Relaxed surfaces of BiLiK2 (P63/mmc)

Miller indices refer to the conventional cell with roughly a = 5.3 Å, c = 10.8 Å. A slab's termination, or an adsorbate's site, needn't be the most stable one. Unless it was free, the lattice is the bulk crystal's, which may come from another functional.

A (0001) slab (2 Bi, 4 K and 2 Li atoms), relaxed in r2SCAN+rVV10:
8
Lattice="5.2135 0 0 -2.6067 4.515 0 0 0 24.743" pbc="T T F"
K 0 3.01 7.578
Li 0 0 9.49
Bi 2.607 1.505 9.479
K 0 3.01 11.359
K 2.607 1.505 13.384
Li 0 0 15.253
Bi 0 3.01 15.264
K 2.607 1.505 17.165

A (0001) slab (4 Bi, 8 K and 4 Li atoms), relaxed in r2SCAN+rVV10 with the first 10 atoms held:
16
Lattice="5.2135 0 0 -2.6067 4.515 0 0 0 35.8004" pbc="T T F"
K 0 3.01 11.434
K 2.607 1.505 13.309
Li 0 0 15.136
Bi 0 3.01 15.136
K 2.607 1.505 16.963
K 0 3.01 18.837
Li 0 0 20.665
Bi 2.607 1.505 20.665
K 0 3.01 22.492
K 2.607 1.505 24.366
K 0 3.01 7.615
Li 0 0 9.531
Bi 2.607 1.505 9.516
Li 0 0 26.27
Bi 0 3.01 26.285
K 2.607 1.505 28.185
